Relaxed point defects in Ho2ZnTe2S2O14 (P-1)

Each is one defect in a periodic cell, named by the atoms that it adds and removes. Nearby atoms may have rearranged, and its site needn't be the most stable one. Unless it was free, the lattice is the bulk crystal's, which may come from another functional.

One interstitial Ho atom (Ho9O56S8Te8Zn4, charge +3), loosely relaxed in r2SCAN:
85
Lattice="5.8618 7.7416 -0.0058 -6.9189 4.4245 -6.9795 -8.1479 3.351 6.9398" pbc="T T T"
O -5.303 4.308 -5.732
S -2.208 7.099 -5.074
O -2.202 11.258 -5.097
O -1.383 8.364 -4.978
O -3.575 7.596 -4.706
O -4.67 10.111 -4.64
O -6.926 6.335 -4.174
O 0.912 10.016 -4.156
O -1.646 6.238 -4.033
Ho -2.837 9.647 -3.679
Ho -5.837 11.86 -3.697
Ho -6.189 4.127 -3.562
Ho -5.501 7.977 -3.386
Ho 0.264 8.046 -3.246
O -9.93 5.808 -2.976
O -4.667 5.808 -2.878
O -6.594 9.876 -2.779
O -1.138 9.898 -2.44
O -3.942 11.358 -2.189
O -7.79 4.907 -2.134
O -2.617 4.761 -1.996
O -7.259 12.527 -2.013
S -3.375 12.732 -1.951
O -3.532 8.566 -1.87
O -8.867 8.399 -1.823
O -9.414 11.447 -1.783
O -4.796 3.787 -1.715
S -4.028 5.041 -1.741
S 1.173 4.97 -1.733
O 1.691 8.412 -1.696
O -11.476 7.805 -1.204
O -6.282 7.826 -1.234
O -1.028 7.683 -1.127
Te -7.418 9.379 -1.15
Te -2.728 1.662 -1.016
O 4.149 7.745 -0.9
Te -2.074 9.212 -0.764
O -9.54 5.501 -0.614
O 1.038 5.735 -0.475
O -4.169 5.801 -0.503
O -8.875 13.427 -0.485
Zn -9.845 7.603 -0.078
Zn -14.952 7.727 -0.067
Zn -4.717 7.779 -0.007
Zn 0.592 7.786 0.011
O -0.456 1.964 0.435
O -4.965 9.824 0.417
O 0.17 9.8 0.426
O -10.336 9.856 0.557
Te 3.242 6.376 0.681
O -2.895 7.779 0.897
Te -1.863 6.137 1.018
Te -7.086 6.123 1.111
O -8.229 7.646 1.09
O 2.272 7.935 1.065
Te -6.47 13.841 1.129
S -0.639 2.695 1.683
O -5.062 4.039 1.688
O 0.112 3.963 1.711
O -10.827 7.039 1.732
O -5.605 7.113 1.732
O -0.42 7.116 1.718
S -5.124 10.502 1.712
S 0.049 10.522 1.707
O -4.391 11.777 1.747
O -2.058 2.941 1.919
O -1.383 10.751 1.943
O -6.556 10.722 1.965
O -2.746 5.709 2.617
O -7.869 5.628 2.745
O -4.506 9.692 2.809
O 0.661 9.735 2.814
Ho -9.272 7.335 3.338
Ho -4.083 7.409 3.36
Ho -3.509 3.701 3.561
Ho -2.827 11.397 3.563
O -7.546 9.102 4.073
O -2.406 9.099 4.108
O -4.881 5.437 4.176
O -10.01 5.373 4.3
O -5.544 8.054 4.996
O -7.162 3.965 5.179
O -7.753 7.081 5.247
S -1.773 8.307 5.211
Te -5.66 4.925 5.803

One interstitial Ho atom (Ho9O56S8Te8Zn4, charge +2, atomic moments summing to 0.8 μB), loosely relaxed in r2SCAN:
85
Lattice="5.8618 7.7416 -0.0058 -6.9189 4.4245 -6.9795 -8.1479 3.351 6.9398" pbc="T T T"
O -5.294 4.345 -5.769
O -2.129 11.298 -5.162
S -2.196 7.091 -5.118
O -1.356 8.346 -5.043
O -3.559 7.562 -4.757
O -6.935 6.352 -4.181
O -4.859 9.918 -4.224
O 0.886 10.035 -4.193
O -1.616 6.246 -4.067
Ho -2.862 9.655 -3.809
Ho -6.209 4.152 -3.595
Ho -5.848 11.759 -3.642
Ho -5.568 8.079 -3.315
Ho 0.25 8.066 -3.25
O -9.926 5.796 -2.912
O -4.686 5.833 -2.888
O -6.782 9.906 -2.636
O -1.158 9.892 -2.494
O -7.755 4.941 -2.112
O -3.88 11.349 -2.123
O -2.612 4.826 -2.014
O -7.255 12.586 -1.976
S -9.204 4.984 -1.903
O -3.498 8.53 -1.905
O -4.767 3.783 -1.77
S -4.034 5.063 -1.769
O -9.402 11.467 -1.765
S 1.182 4.963 -1.746
O -8.918 8.354 -1.747
O 1.7 8.425 -1.706
O -11.508 7.761 -1.193
Te -2.703 1.727 -1.141
O -0.97 7.702 -1.128
O -6.312 7.846 -1.138
Te -7.51 9.352 -1.009
Te -2.062 9.221 -0.841
O -9.489 5.49 -0.559
O 1.097 5.706 -0.471
O -4.207 5.785 -0.511
O -8.904 13.465 -0.482
Zn -9.864 7.54 -0.076
Zn -14.992 7.782 -0.075
Zn -4.69 7.784 -0.004
Zn 0.644 7.789 0.05
O -0.455 2.005 0.433
O -4.978 9.828 0.415
O 0.209 9.802 0.438
O -10.303 9.824 0.521
Te 3.353 6.275 0.558
O -2.897 7.76 0.911
Te -1.856 6.128 1.021
Te -7.056 6.118 1.112
O -8.215 7.636 1.097
Te -6.491 13.863 1.095
O 2.269 7.707 1.155
S -0.681 2.7 1.698
O -5.084 4.04 1.732
O -0.011 4.009 1.749
O -10.838 7.05 1.7
O -0.431 7.108 1.738
S -5.115 10.501 1.715
S 0.058 10.499 1.73
O -4.378 11.771 1.741
O -5.589 7.11 1.75
O -2.116 2.862 1.927
O -6.544 10.733 1.981
O -1.376 10.701 1.968
O -2.739 5.674 2.618
O -7.849 5.637 2.744
O -4.498 9.684 2.803
O 0.694 9.709 2.818
Ho -9.264 7.38 3.293
Ho -4.044 7.394 3.35
Ho -3.514 3.665 3.577
Ho -2.836 11.436 3.575
O -10.12 5.503 4.133
O -7.525 9.128 4.08
O -2.41 9.106 4.107
O -4.819 5.431 4.209
O -5.545 8.011 4.962
O -7.128 3.996 5.156
O -7.779 7.097 5.222
S -1.772 8.336 5.219
O -3.858 11.281 5.736
Te -5.634 4.917 5.82

One interstitial Zn atom (Ho8O56S8Te8Zn5, charge +2), loosely relaxed in r2SCAN:
85
Lattice="5.8618 7.7416 -0.0058 -6.9189 4.4245 -6.9795 -8.1479 3.351 6.9398" pbc="T T T"
O -5.274 4.351 -5.762
S -2.253 7.099 -5.143
O -2.123 11.334 -5.129
O -1.598 8.449 -5.008
O -3.69 7.276 -4.928
O -4.421 10.021 -4.519
O 0.888 10.039 -4.203
O -1.597 6.313 -4.069
O -6.863 6.39 -4.146
Zn -2.708 9.776 -3.7
Ho -5.765 11.859 -3.689
Ho -6.252 4.151 -3.591
Ho -5.28 8.053 -3.429
Ho 0.167 8.064 -3.318
O -9.929 5.846 -2.948
O -4.671 5.803 -2.872
O -6.555 9.89 -2.841
O -1.191 9.919 -2.547
O -7.85 4.848 -2.112
O -7.238 12.543 -2.051
O -2.632 4.744 -2.008
O -3.486 8.576 -2.04
O -4.115 11.472 -1.961
S -9.283 5.04 -1.869
S -4.047 5.025 -1.751
O -8.828 8.441 -1.837
O -9.4 11.48 -1.811
O -4.822 3.775 -1.728
S 1.175 4.995 -1.736
O 1.665 8.412 -1.747
O -6.214 7.855 -1.261
O -1.006 7.729 -1.188
O -11.46 7.835 -1.199
Te -7.349 9.398 -1.204
Te -2.745 1.641 -1.047
O 4.143 7.738 -0.921
Te -2.105 9.241 -0.91
O -9.474 5.683 -0.569
O 1.047 5.75 -0.478
O -4.174 5.777 -0.503
O -8.832 13.453 -0.512
Zn -14.958 7.764 -0.062
Zn -9.818 7.741 -0.048
Zn -4.72 7.751 0.019
Zn 0.607 7.787 -0.011
O -4.964 9.803 0.436
O 0.197 9.797 0.426
O -0.439 1.979 0.463
O -10.15 9.86 0.489
Te 3.329 6.305 0.775
O -2.889 7.783 0.861
Te -1.853 6.15 1.01
Te -7.097 6.136 1.111
O -8.196 7.681 1.135
O 2.262 7.819 1.123
Te -6.446 13.889 1.112
S -0.56 2.741 1.706
S -5.788 2.777 1.709
O -5.033 4.036 1.692
O 0.222 3.986 1.673
O -0.401 7.117 1.716
S -5.122 10.508 1.714
O -4.372 11.774 1.728
O -10.823 7.089 1.761
O -5.6 7.1 1.751
O -1.356 10.762 1.945
O -1.974 3.029 1.962
O -6.551 10.746 1.959
O -2.746 5.747 2.611
O -7.877 5.642 2.745
O -4.513 9.71 2.826
O 0.683 9.73 2.812
Ho -9.269 7.383 3.344
Ho -4.082 7.427 3.365
Ho -3.475 3.718 3.561
Ho -2.808 11.413 3.556
O -7.55 9.125 4.071
O -2.383 9.128 4.085
O -4.864 5.455 4.182
O -10.009 5.373 4.285
O -5.545 8.073 4.981
O -7.147 3.993 5.174
O -7.748 7.101 5.235
S -1.748 8.333 5.184
Te -5.646 4.95 5.812

One interstitial Te atom (Ho8O56S8Te9Zn4, charge +6), loosely relaxed in r2SCAN:
85
Lattice="5.8618 7.7416 -0.0058 -6.9189 4.4245 -6.9795 -8.1479 3.351 6.9398" pbc="T T T"
O -5.308 4.292 -5.783
S -2.383 7.107 -5.042
O -3.811 7.14 -4.829
O -2.261 11.24 -4.833
O -1.877 8.597 -4.73
O -4.452 9.83 -4.421
O -6.87 6.345 -4.277
O 0.944 10.011 -4.216
O -1.587 6.38 -4.036
Ho -5.913 11.863 -3.685
Ho -6.037 4.22 -3.622
Te -2.825 9.964 -3.52
Ho -5.482 7.963 -3.402
Ho 0.255 8.06 -3.352
O -9.921 5.804 -2.998
O -6.609 9.913 -2.818
O -4.655 5.839 -2.743
O -1.206 10.099 -2.609
O -3.78 11.33 -2.301
O -7.704 5.04 -2.188
O -3.395 8.688 -2.203
S -9.133 5.076 -1.989
O -7.246 12.606 -2.001
O -2.547 4.845 -1.943
O -8.833 8.402 -1.834
O -9.372 11.464 -1.826
O -4.666 3.741 -1.706
S -3.969 5.047 -1.664
O 1.681 8.434 -1.717
O 0.432 3.805 -1.647
O -11.435 7.841 -1.188
O -0.967 7.802 -1.247
O -6.207 7.892 -1.243
Te -7.398 9.415 -1.17
Te -2.799 1.748 -1.015
O 4.088 7.701 -0.743
O -9.51 5.435 -0.646
Te -2.07 9.147 -0.589
O 1.23 5.796 -0.451
O -8.913 13.443 -0.473
O -4.13 5.755 -0.394
Zn -9.822 7.728 -0.053
Zn 0.63 7.766 -0.028
Zn -4.82 7.739 0.112
O -0.473 1.989 0.352
O 0.044 9.731 0.392
O -4.883 9.823 0.389
Te 3.319 6.355 0.519
O -10.16 10.106 0.554
O -2.831 7.795 0.674
Te -1.801 6.018 0.961
Te -7.112 6.125 1.135
O -8.224 7.668 1.105
Te -6.412 13.855 1.077
O 2.228 7.702 1.191
S -0.626 2.711 1.615
O -5.065 3.979 1.622
O 0.084 4.009 1.646
O -10.83 7.117 1.746
O -0.423 7.08 1.658
S -5.105 10.503 1.685
S 0.01 10.499 1.689
O -4.409 11.8 1.737
O -5.619 7.097 1.793
O -2.047 2.93 1.889
O -6.548 10.682 1.906
O -1.417 10.754 1.917
O -2.753 5.738 2.521
O -7.897 5.664 2.772
O -4.481 9.701 2.784
O 0.622 9.685 2.764
Ho -9.269 7.402 3.344
Ho -4.058 7.418 3.384
Ho -3.476 3.704 3.541
Ho -2.825 11.426 3.518
O -4.833 5.437 4.14
O -2.411 9.143 4.116
O -7.485 9.169 4.112
O -9.993 5.377 4.367
O -5.477 8.065 4.985
O -7.119 4.006 5.11
S -1.771 8.344 5.208
S -6.9 8.355 5.201
Te -5.618 4.965 5.774
Zn -7.931 3.365 6.786

One interstitial Te atom (Ho8O56S8Te9Zn4, charge +4), loosely relaxed in r2SCAN:
85
Lattice="5.8618 7.7416 -0.0058 -6.9189 4.4245 -6.9795 -8.1479 3.351 6.9398" pbc="T T T"
O -5.334 4.299 -5.777
S -2.242 7.101 -5.136
O -1.524 8.446 -5.025
O -3.664 7.361 -4.872
O -2.26 11.207 -4.839
O -4.684 10.113 -4.715
O -6.835 6.374 -4.201
O 0.934 10.025 -4.196
O -1.586 6.315 -4.07
Ho -5.855 11.893 -3.72
Ho -6.086 4.19 -3.582
Te -2.813 9.851 -3.578
Ho -5.392 8.011 -3.432
Ho 0.216 8.082 -3.312
O -9.917 5.776 -3.003
O -4.613 5.858 -2.81
O -6.554 9.899 -2.824
O -1.197 10.049 -2.596
O -3.829 11.316 -2.268
O -7.729 4.986 -2.163
O -2.542 4.827 -1.967
S -9.165 5.019 -1.977
O -7.246 12.555 -2.036
O -8.874 8.423 -1.851
O -9.395 11.464 -1.814
O -4.702 3.788 -1.737
S 1.214 5.012 -1.74
S -3.96 5.062 -1.707
O 1.68 8.453 -1.748
O 0.387 3.819 -1.633
O -3.628 8.493 -1.631
O -6.312 7.814 -1.305
O -11.46 7.805 -1.204
O -1.03 7.766 -1.16
Te -7.402 9.385 -1.207
Te -2.733 1.677 -1.031
O 4.144 7.738 -0.902
O -9.534 5.437 -0.642
O 1.178 5.817 -0.461
Te -2.214 9.1 -0.542
O -8.868 13.446 -0.504
O -4.112 5.765 -0.435
Zn -9.835 7.711 -0.054
Zn -4.807 7.732 -0.03
Zn 0.599 7.894 -0.048
O -0.442 1.96 0.425
O -4.937 9.818 0.441
O 0.194 9.856 0.415
O -10.201 9.867 0.492
Te 3.164 6.317 0.622
O -2.838 7.78 0.889
Te -1.781 6.076 1.011
O 2.294 7.919 1.02
Te -7.088 6.114 1.123
O -8.22 7.641 1.094
Te -6.451 13.857 1.093
S -0.594 2.709 1.668
S -5.802 2.811 1.711
O 0.132 3.994 1.662
O -5.075 4.081 1.714
O -10.841 7.091 1.73
O -5.589 7.112 1.721
O -0.38 7.128 1.666
S -5.135 10.507 1.728
O -4.411 11.789 1.763
O -2.011 2.942 1.941
O -1.379 10.748 1.944
O -6.572 10.715 1.955
O -2.71 5.724 2.581
O -7.856 5.656 2.769
O -4.518 9.704 2.832
O 0.683 9.751 2.799
Ho -9.276 7.372 3.324
Ho -4.063 7.419 3.356
Ho -3.492 3.7 3.55
Ho -2.829 11.422 3.552
O -2.396 9.121 4.089
O -7.508 9.171 4.104
O -4.829 5.455 4.174
O -9.989 5.404 4.305
O -5.518 8.052 4.985
O -7.125 4.011 5.132
S -1.764 8.328 5.19
Te -5.616 4.943 5.796
Zn -7.994 3.33 6.803

One interstitial Te atom (Ho8O56S8Te9Zn4, charge +5, atomic moments summing to 0.9 μB), loosely relaxed in r2SCAN:
85
Lattice="5.8618 7.7416 -0.0058 -6.9189 4.4245 -6.9795 -8.1479 3.351 6.9398" pbc="T T T"
O -5.316 4.294 -5.771
S -2.28 7.102 -5.102
O -1.615 8.488 -4.954
O -3.699 7.294 -4.819
O -2.274 11.255 -4.846
O -4.586 9.963 -4.472
O -6.869 6.358 -4.255
O 0.936 10.01 -4.196
O -1.552 6.33 -4.069
Ho -5.894 11.873 -3.694
Ho -6.079 4.191 -3.605
Te -2.848 9.901 -3.518
Ho -5.464 7.99 -3.431
Ho 0.228 8.052 -3.34
O -9.92 5.799 -2.987
O -4.646 5.84 -2.802
O -6.61 9.913 -2.807
O -1.204 10.072 -2.56
O -3.804 11.34 -2.261
O -7.711 5.02 -2.174
O -2.553 4.828 -1.978
S -9.143 5.062 -1.972
O -7.25 12.592 -2.006
O -3.498 8.66 -1.92
O -8.859 8.407 -1.838
O -9.387 11.47 -1.814
O -4.692 3.768 -1.723
S 1.238 5.006 -1.734
S -3.972 5.057 -1.706
O 1.688 8.416 -1.728
O -6.249 7.86 -1.268
O -11.462 7.826 -1.203
O -0.995 7.777 -1.206
Te -7.411 9.399 -1.178
Te -2.787 1.707 -1.019
O 4.101 7.702 -0.735
O -9.507 5.455 -0.632
Te -2.114 9.141 -0.584
O 1.184 5.783 -0.45
O -8.906 13.455 -0.487
O -4.122 5.782 -0.444
Zn -9.846 7.744 -0.047
Zn -4.809 7.744 0.044
Zn 0.615 7.788 -0.031
O -0.459 1.995 0.369
O -4.905 9.824 0.396
O 0.162 9.779 0.403
O -10.205 9.92 0.51
Te 3.296 6.37 0.6
O -2.856 7.793 0.756
Te -1.806 6.057 0.981
Te -7.101 6.127 1.119
O -8.221 7.659 1.094
Te -6.431 13.849 1.099
O 2.226 7.784 1.159
S -0.631 2.713 1.63
O -5.053 4.03 1.661
O 0.073 4.012 1.665
O -10.831 7.091 1.747
O -0.424 7.105 1.675
S -5.115 10.504 1.69
S 0.06 10.519 1.687
O -4.412 11.797 1.732
O -5.607 7.109 1.756
O -2.053 2.92 1.897
O -6.555 10.69 1.919
O -1.378 10.744 1.904
O -2.747 5.736 2.545
O -7.879 5.647 2.752
O -4.486 9.704 2.787
O 0.66 9.724 2.792
Ho -9.255 7.386 3.333
Ho -4.067 7.424 3.373
Ho -3.494 3.703 3.549
Ho -2.807 11.415 3.497
O -4.842 5.454 4.149
O -2.405 9.137 4.102
O -7.491 9.163 4.107
O -9.977 5.352 4.359
O -5.483 8.08 4.993
O -7.136 4.008 5.113
S -1.773 8.343 5.203
O -7.708 7.139 5.274
Te -5.627 4.96 5.772
Zn -7.943 3.361 6.796

One interstitial Te atom (Ho8O56S8Te9Zn4, charge +3, atomic moments summing to 0.7 μB), loosely relaxed in r2SCAN:
85
Lattice="5.8618 7.7416 -0.0058 -6.9189 4.4245 -6.9795 -8.1479 3.351 6.9398" pbc="T T T"
O -5.336 4.321 -5.747
O -1.414 8.374 -5.174
O -2.208 11.158 -4.961
O -3.62 7.389 -4.919
O -4.682 10.103 -4.731
O 0.954 10.036 -4.2
O -6.897 6.346 -4.128
O -1.583 6.314 -4.089
Ho -5.82 11.924 -3.671
Ho -6.148 4.142 -3.552
Ho -5.341 7.991 -3.473
Te -2.859 9.956 -3.467
Ho 0.188 8.055 -3.365
O -9.915 5.889 -2.944
O -4.634 5.821 -2.841
O -6.495 9.888 -2.849
O -1.097 9.874 -2.618
O -7.955 4.696 -2.113
O -2.57 4.786 -1.991
O -7.276 12.527 -2.038
O -8.848 8.501 -1.872
S -9.346 5.09 -1.822
O 1.68 8.405 -1.774
O -9.452 11.5 -1.804
O -4.372 11.641 -1.775
O -4.745 3.779 -1.726
S -3.982 5.04 -1.726
S 1.206 4.99 -1.747
O -3.575 8.443 -1.665
O -6.284 7.807 -1.317
O -11.47 7.847 -1.22
Te -7.34 9.4 -1.231
Te -2.733 1.632 -1.068
O -1.002 7.671 -1.113
O 4.175 7.725 -0.95
O -9.392 5.812 -0.556
Te -2.146 9.066 -0.582
O -4.118 5.764 -0.464
O 1.132 5.753 -0.466
O -8.867 13.475 -0.521
Zn -9.814 7.804 -0.052
Zn -4.77 7.714 -0.04
Zn 0.655 7.817 -0.044
O -4.919 9.772 0.437
O 0.208 9.804 0.421
O -0.455 1.919 0.478
O -10.224 9.796 0.461
Te 3.237 6.274 0.655
O -2.818 7.781 0.884
Te -1.759 6.085 1.026
O 2.351 7.893 1.008
Te -7.099 6.159 1.099
O -8.179 7.714 1.141
Te -6.435 13.895 1.099
S -0.613 2.68 1.712
S -5.79 2.796 1.699
O 0.152 3.942 1.689
O -5.045 4.054 1.682
O -10.834 7.121 1.747
O -5.567 7.107 1.711
O -0.356 7.118 1.694
S -5.112 10.504 1.696
O -4.373 11.778 1.691
S -10.345 10.46 1.754
O -2.026 2.96 1.945
O -6.544 10.729 1.916
O -1.366 10.759 1.914
O -2.703 5.746 2.594
O -7.862 5.657 2.736
O -4.506 9.729 2.826
O 0.668 9.751 2.81
Ho -9.263 7.389 3.312
Ho -4.066 7.44 3.341
Ho -2.819 11.43 3.53
Ho -3.49 3.728 3.566
O -7.537 9.136 4.091
O -2.388 9.137 4.067
O -4.854 5.482 4.15
O -9.999 5.388 4.266
O -5.518 8.072 4.962
O -7.134 4.026 5.127
S -1.785 8.341 5.182
O -7.728 7.112 5.262
Te -5.632 4.976 5.778
Zn -7.988 3.34 6.815

One interstitial S atom (Ho8O56S9Te8Zn4, charge +5, atomic moments summing to 0.7 μB), relaxed in r2SCAN:
85
Lattice="5.8618 7.7416 -0.0058 -6.9189 4.4245 -6.9795 -8.1479 3.351 6.9398" pbc="T T T"
O -5.34 4.33 -5.694
O -1.979 8.762 -5.361
S -2.421 7.13 -5.225
S -7.4 7.184 -5.214
O -6.595 8.418 -5.193
O -3.818 7.156 -4.911
O -2.012 11.113 -4.876
S -2.437 9.856 -4.302
O 0.839 10.012 -4.156
O -6.85 6.375 -4.068
O -1.545 6.685 -4.148
O -3.864 9.757 -4.119
Ho -5.741 11.931 -3.588
Ho -6.11 4.241 -3.519
Ho -5.286 8.025 -3.231
Ho 0.287 8.021 -3.231
O -1.629 9.574 -3.106
O -9.799 5.782 -2.956
O -6.471 9.917 -2.788
O -4.674 5.826 -2.709
O -7.82 4.582 -2.102
O -7.267 12.583 -2.057
O -2.493 4.945 -2.032
O -4.2 11.474 -1.859
S -3.367 12.691 -1.855
O -4.538 3.699 -1.775
O -8.868 8.538 -1.838
O -9.442 11.557 -1.755
O 0.128 3.68 -1.71
S 0.98 4.851 -1.749
S -3.903 5.047 -1.681
O -3.689 8.268 -1.644
O 1.71 8.483 -1.646
O -11.463 7.779 -1.196
O -6.368 7.818 -1.205
O -0.946 7.881 -1.196
Te -7.373 9.448 -1.179
Te -2.762 1.885 -1.099
O 4.231 7.926 -0.912
Te -2.329 9.06 -0.674
O -9.314 5.67 -0.576
O 0.922 5.613 -0.473
O -8.832 13.557 -0.516
O -4.078 5.655 -0.371
Te 3.128 6.416 -0.157
Zn -9.79 7.645 -0.148
Zn -4.808 7.661 0.022
Zn 0.554 7.966 0.125
O 0.264 9.917 0.414
O -10.22 9.972 0.431
O -0.345 2.008 0.522
O -4.948 9.742 0.493
O -2.776 7.83 0.846
Te -1.733 6.107 1.08
Te -7.11 6.151 1.089
O 2.268 7.57 1.061
O -8.239 7.693 1.114
Te -6.492 13.877 1.139
S -5.754 2.826 1.733
O -10.889 7.142 1.738
S -5.131 10.489 1.745
O -4.382 11.755 1.722
O -5.046 4.103 1.774
O -5.604 7.106 1.752
O -0.343 7.139 1.782
O -1.897 3.085 1.971
O -6.568 10.736 1.969
O -1.332 10.73 1.966
O -2.715 5.798 2.616
O -7.893 5.666 2.724
O 0.759 9.735 2.789
O -4.556 9.726 2.901
Ho -9.292 7.394 3.227
Ho -4.109 7.416 3.39
Ho -3.43 3.689 3.55
Ho -2.799 11.453 3.507
O -7.661 9.058 4.07
O -2.422 9.178 4.094
O -10.098 5.447 4.199
O -4.772 5.43 4.176
O -5.755 7.842 4.951
O -7.117 4.036 5.108
S -1.772 8.397 5.19
Te -5.591 4.935 5.774
Zn -7.925 3.452 6.839

O in place of one Ho atom (Ho7O57S8Te8Zn4, charge +1), relaxed in r2SCAN:
84
Lattice="5.8618 7.7416 -0.0058 -6.9189 4.4245 -6.9795 -8.1479 3.351 6.9398" pbc="T T T"
O -5.249 4.453 -5.816
O -2.018 11.509 -5.293
S -2.215 7.186 -5.205
O -1.52 8.502 -5.105
O -3.639 7.319 -5.017
O -7.01 6.367 -4.27
O 0.866 10.123 -4.232
O -1.534 6.393 -4.121
Ho -6.415 4.222 -3.709
O -3.727 9.877 -3.566
Ho -5.884 11.805 -3.585
Ho 0.116 8.119 -3.423
O -4.183 8.78 -3.12
O -4.649 5.365 -2.86
O -10.038 5.811 -2.917
O -6.531 9.916 -2.769
O -1.011 9.99 -2.513
O -7.994 4.742 -2.095
O -2.438 4.834 -1.972
O -3.523 8.318 -2.005
O -7.315 12.611 -2.024
O -8.835 8.401 -1.844
O -4.327 11.533 -1.758
S -3.538 12.787 -1.813
S -3.886 4.862 -1.719
O 1.57 8.403 -1.674
O -4.334 3.45 -1.489
O -1.043 7.762 -1.17
O -11.504 7.882 -1.219
Te -7.307 9.319 -1.197
Te -2.912 1.744 -1.006
O -6.328 7.71 -0.97
Te -1.82 9.44 -0.946
O 4.013 7.615 -0.8
O -4.153 5.667 -0.523
O 1.084 5.67 -0.52
O -9.497 5.779 -0.547
O -8.933 13.554 -0.541
Zn -9.845 7.871 -0.05
Zn 0.101 0.227 -0.004
Zn 0.638 7.58 0.025
Zn -4.654 7.685 -0.011
O -0.525 2.122 0.35
O 0.028 9.715 0.369
O -4.953 9.79 0.429
O -10.095 9.903 0.428
Te 3.575 6.338 0.638
Te -1.873 6.075 1.047
Te -7.153 6.224 1.022
O -2.972 7.69 1.015
Te -12.329 6.235 1.091
O -8.24 7.761 1.166
O 2.207 7.426 1.344
O -5.048 3.939 1.606
S -0.706 2.789 1.682
O -0.158 4.13 1.652
O -10.823 7.131 1.748
O -5.634 7.073 1.743
O -0.437 7.091 1.717
S -5.126 10.533 1.675
S -0.009 10.488 1.681
O -4.366 11.797 1.673
O -2.183 2.883 1.903
O -6.553 10.811 1.902
O -1.424 10.793 1.892
O -7.963 5.66 2.656
O -2.708 5.654 2.669
O 0.56 9.644 2.741
O -4.546 9.763 2.819
Ho -4.052 7.425 3.254
Ho -9.246 7.451 3.287
Ho -2.862 11.484 3.514
Ho -3.447 3.701 3.574
O -7.514 9.184 4.037
O -2.398 9.224 4.038
O -4.896 5.454 4.103
O -10.087 5.353 4.367
O -5.473 8.142 4.904
O -7.202 4.059 5.143
O -7.641 7.086 5.072
O -2.584 7.162 5.128
S -6.911 8.357 5.118
S -1.83 8.421 5.166
Te -5.669 5.013 5.751

O in place of one Ho atom (Ho7O57S8Te8Zn4, charge -3), loosely relaxed in r2SCAN:
84
Lattice="5.8618 7.7416 -0.0058 -6.9189 4.4245 -6.9795 -8.1479 3.351 6.9398" pbc="T T T"
Te -3.502 10.559 -5.859
O -1.955 11.547 -5.307
O -3.474 7.637 -5.161
O -5.085 9.795 -4.694
O 0.852 10.129 -4.254
O -7.067 6.352 -4.216
O -1.613 6.405 -4.13
O -3.842 10.334 -3.958
Ho -6.4 4.157 -3.634
Ho -5.773 11.615 -3.57
Ho 0.074 8.11 -3.377
O -4.701 5.62 -2.971
O -9.937 5.768 -2.815
O -1.279 9.848 -2.796
O -6.598 9.877 -2.592
O -7.946 4.65 -1.986
O -2.663 4.686 -2.021
O -7.24 12.538 -2.017
S -4.108 4.931 -1.816
O -8.847 8.367 -1.763
O 1.65 8.374 -1.819
O -9.442 11.555 -1.778
O -4.831 3.647 -1.696
O -3.536 8.445 -1.723
S -3.485 12.743 -1.696
O -4.319 11.549 -1.572
O -11.509 7.762 -1.156
O -0.936 7.803 -1.188
Te -2.744 1.574 -1.141
Te -2.061 9.357 -1.139
Te -7.36 9.297 -1.038
O -6.422 7.666 -0.774
O -4.251 5.702 -0.569
O 1.038 5.703 -0.508
O -9.37 5.783 -0.45
O -8.813 13.548 -0.55
Zn -4.535 7.737 -0.204
Zn -0.012 0.082 0.002
Zn 0.653 7.714 0.017
Zn -9.826 7.771 0
O -0.546 2.051 0.395
O -10.129 9.748 0.396
O 0.316 9.739 0.525
O -4.989 9.75 0.504
Te -1.859 6.091 1.11
Te -7.065 6.248 1.087
O 2.345 7.701 1.103
O -13.364 7.795 1.065
Te -6.481 13.946 1.067
O -3.004 7.627 1.182
O -8.231 7.74 1.255
S -10.265 10.556 1.634
O -9.315 11.696 1.589
S -0.776 2.723 1.71
O -0.269 4.081 1.656
O -10.831 7.089 1.741
S -5.079 10.501 1.745
O -4.269 11.73 1.696
O -4.986 3.982 1.804
O -0.406 7.08 1.766
S 0.131 10.455 1.786
O -2.251 2.789 1.921
O -5.61 7.093 1.871
O -1.304 10.713 1.979
O -6.484 10.833 2.01
O -2.644 5.586 2.743
O -7.905 5.651 2.706
O -4.496 9.726 2.88
O 0.696 9.665 2.914
Ho -9.284 7.414 3.323
Ho -4.023 7.379 3.316
Ho -3.445 3.634 3.636
Ho -2.798 11.472 3.569
O -7.569 9.133 4.047
O -2.323 9.149 4.045
O -10.082 5.441 4.173
O -4.789 5.425 4.274
O -5.546 8.079 4.926
O -7.126 4.046 5.183
O -7.736 7.089 5.174
S -6.97 8.343 5.164
S -1.742 8.377 5.182
O -3.918 11.124 5.706
Te -5.619 4.929 5.883
